Relaxed surfaces of N2MnSrCu2 (P4/nmm)

Miller indices refer to the conventional cell with roughly a = 3.7 Å, c = 11.9 Å. A slab's termination, or an adsorbate's site, needn't be the most stable one. Unless it was free, the lattice is the bulk crystal's, which may come from another functional.

A (203) slab (32 Cu, 16 Mn, 32 N and 16 Sr atoms, net moment 2.2 μB), relaxed in r2SCAN with the first 34 atoms held:
96
Lattice="3.7728 0 0 0 25.7431 0 0 0 28.9544" pbc="T T F"
Sr 0.943 12.244 12.202
N 2.83 25.042 12.166
Mn 0.943 21.469 12.517
Cu 0.943 4.467 12.596
N 0.943 9.139 12.783
N 2.83 22.011 12.783
Cu 2.83 0.94 12.97
Mn 2.83 9.682 13.048
N 0.943 6.108 13.4
Sr 2.83 18.906 13.363
Cu 0.943 2.289 13.63
Cu 2.83 15.16 13.63
N 2.83 11.341 13.861
Sr 0.943 24.286 13.897
Mn 0.943 7.768 14.212
Cu 0.943 16.509 14.29
N 2.83 8.31 14.477
N 0.943 21.181 14.477
Cu 2.83 12.982 14.664
Mn 2.83 21.724 14.743
Sr 2.83 5.205 15.058
N 0.943 18.151 15.094
Cu 2.83 1.459 15.324
Cu 0.943 14.331 15.324
Sr 0.943 10.585 15.591
N 2.83 23.383 15.555
Mn 0.943 19.81 15.906
Cu 0.943 2.808 15.985
N 0.943 7.481 16.171
N 2.83 20.352 16.171
Mn 2.83 8.023 16.437
Cu 2.83 25.025 16.358
N 0.943 4.45 16.788
Sr 2.83 17.247 16.752
N 0.943 24.342 7.903
Mn 2.83 24.788 8.147
Sr 2.83 8.273 8.442
Cu 2.83 15.801 8.405
N 0.943 21.487 8.536
Sr 0.943 13.162 8.603
N 2.83 0.62 8.707
Mn 0.943 22.972 9.133
Cu 2.83 4.547 9.183
N 0.943 10.565 9.193
Cu 0.943 5.877 9.344
Cu 2.83 2.264 9.419
N 2.83 23.462 9.47
Mn 2.83 10.966 9.746
Cu 0.943 16.057 9.715
N 0.943 7.617 9.887
Sr 2.83 20.396 9.852
N 2.83 12.706 10.23
Cu 0.943 3.59 10.336
Sr 0.943 0.112 10.52
Mn 0.943 9.325 10.767
Cu 2.83 14.478 10.806
N 2.83 9.612 11.043
Cu 2.83 16.766 10.961
Cu 0.943 18.135 11.039
N 0.943 22.931 11.116
Mn 2.83 23.359 11.409
N 0.943 19.852 11.637
Sr 2.83 6.857 11.724
Cu 2.83 3.057 11.852
Cu 0.943 15.656 12.095
Cu 2.83 13.836 16.859
Cu 0.943 0.691 17.102
Sr 0.943 22.634 17.23
N 2.83 9.64 17.317
Mn 0.943 6.132 17.546
N 2.83 6.561 17.838
Cu 2.83 11.357 17.916
N 0.943 19.879 17.911
Cu 0.943 12.726 17.993
Cu 0.943 15.014 18.148
Mn 2.83 20.166 18.187
Sr 2.83 3.636 18.435
Cu 2.83 0.158 18.619
N 0.943 16.785 18.724
Sr 0.943 9.095 19.102
N 2.83 21.874 19.068
Cu 2.83 13.434 19.24
Mn 0.943 18.526 19.208
Cu 0.943 1.484 19.536
N 0.943 6.029 19.484
Cu 2.83 23.615 19.61
Mn 2.83 6.52 19.822
N 2.83 18.926 19.762
Cu 0.943 24.944 19.771
N 0.943 3.128 20.247
N 2.83 8.004 20.419
Sr 2.83 16.329 20.351
Cu 0.943 13.691 20.549
Sr 0.943 21.219 20.512
Mn 0.943 4.703 20.807
N 2.83 5.149 21.051
